Relaxed structures: In0.3125Al0.6875As0.125P0.125Sb0.75/GaSb on GaSb(001)

Each layer is strained to the substrate's lattice, and an alloy is one quasirandom cell.

Bulk In0.3125Al0.6875As0.125P0.125Sb0.75, strained in its (001) plane (11 Al, 2 As, 5 In, 2 P and 12 Sb atoms), relaxed in r2SCAN+rVV10:
32
Lattice="8.6394 0 0 0 8.6394 0 0 0 12.2779" pbc="T T T"
Al 0.013 4.344 0.753
Al 4.31 4.32 0.792
Al 4.363 0.039 1.006
Al 8.6 0.017 0.98
P 6.505 0.121 2.235
As 2.139 0.031 2.3
Sb 6.495 4.201 2.265
Sb 2.149 4.309 2.356
Al 2.172 6.634 3.694
In 6.457 6.619 3.663
Al 2.025 2.012 3.83
Al 6.617 1.983 3.768
P 8.62 2.051 5.147
Sb 4.345 2.005 5.244
Sb 0.076 6.502 5.241
Sb 4.237 6.625 5.324
In 0.021 4.133 6.699
In 4.288 4.297 6.828
In 8.584 0.103 6.86
Al 4.409 0.015 6.993
As 6.426 8.578 8.408
Sb 2.224 0.025 8.495
Sb 6.514 4.393 8.462
Sb 2.119 4.29 8.573
Al 6.485 6.621 9.94
In 6.463 2.057 9.981
Al 2.164 2.118 10.077
Al 2.148 6.522 10.062
Sb 0.058 2.104 11.637
Sb 4.352 6.556 11.6
Sb 8.601 6.575 11.579
Sb 4.252 2.113 11.654

A superlattice of the two layers (18 Al, 3 As, 24 Ga, 6 In, 4 P and 41 Sb atoms), relaxed in r2SCAN:
96
Lattice="8.6394 0 0 0 8.6394 0 0 0 36.7518" pbc="T T T"
Al 0.037 4.307 0.706
Al 4.298 4.263 0.727
Al 8.598 0.04 0.876
Al 4.377 0.075 0.917
As 2.141 0.058 2.216
P 6.514 0.136 2.166
Sb 6.497 4.184 2.197
Sb 2.159 4.278 2.317
Al 2.178 6.643 3.612
In 6.459 6.619 3.589
Al 6.624 1.982 3.726
Al 2.024 2 3.802
P 8.62 2.047 5.123
Sb 4.35 1.999 5.212
Sb 0.083 6.501 5.176
Sb 4.237 6.626 5.264
In 0.025 4.142 6.674
In 8.587 0.086 6.833
In 4.287 4.301 6.794
Al 4.41 0.005 6.959
Sb 6.51 4.397 8.444
As 6.421 8.572 8.387
Sb 2.231 0.022 8.479
Sb 2.125 4.292 8.561
Al 6.477 6.625 9.934
In 6.455 2.053 9.972
Al 2.169 2.116 10.072
Al 2.152 6.525 10.062
Sb 0.056 2.092 11.634
Sb 4.352 6.559 11.618
Sb 8.597 6.587 11.573
Sb 4.25 2.111 11.673
Al 8.638 4.347 13.009
Al 4.312 4.323 13.098
Al 4.358 0.039 13.322
Al 8.601 0.015 13.287
As 2.129 0.022 14.644
P 6.508 0.124 14.562
Sb 6.512 4.214 14.566
Sb 2.118 4.322 14.623
Al 2.138 6.601 16.036
In 6.483 6.621 16.002
Al 6.631 2.002 16.087
Al 2 2.054 16.122
Sb 4.323 2.105 17.517
P 8.629 2.093 17.512
Sb 4.236 6.524 17.641
Sb 0.066 6.508 17.651
Ga 8.637 4.127 18.937
Ga 0.007 0.166 19.017
Ga 4.315 4.274 19.05
Ga 4.301 0.039 19.157
Sb 6.504 4.272 20.544
Sb 6.508 0.038 20.599
Sb 2.12 0.054 20.629
Sb 2.13 4.255 20.553
Ga 2.116 6.459 22.069
Ga 6.52 6.463 22.072
Ga 2.152 2.175 22.186
Ga 6.478 2.169 22.156
Sb 4.318 6.469 23.592
Sb 4.323 2.167 23.693
Sb 8.629 2.169 23.702
Sb 8.638 6.468 23.668
Ga 4.321 4.341 25.197
Ga 8.636 4.326 25.227
Ga 4.321 8.616 25.187
Ga 8.637 8.633 25.214
Sb 2.166 4.328 26.747
Sb 2.166 8.631 26.747
Sb 6.472 4.329 26.75
Sb 6.474 8.63 26.751
Ga 2.166 2.164 28.286
Ga 6.475 2.166 28.289
Ga 2.163 6.477 28.295
Ga 6.478 6.474 28.297
Sb 0.003 2.171 29.834
Sb 4.32 2.17 29.838
Sb 0.001 6.469 29.829
Sb 4.322 6.471 29.834
Ga 0.005 4.328 31.401
Ga 4.318 4.325 31.398
Ga 4.326 8.636 31.354
Ga 8.637 8.632 31.353
Sb 6.479 4.332 32.941
Sb 2.164 8.619 32.877
Sb 6.48 8.632 32.895
Sb 2.166 4.339 32.954
Ga 2.161 2.121 34.411
Ga 6.491 2.14 34.437
Ga 2.179 6.521 34.499
Ga 6.47 6.505 34.482
Sb 4.313 2.114 35.947
Sb 0.02 2.125 35.959
Sb 8.637 6.534 36.019
Sb 4.333 6.532 36.077
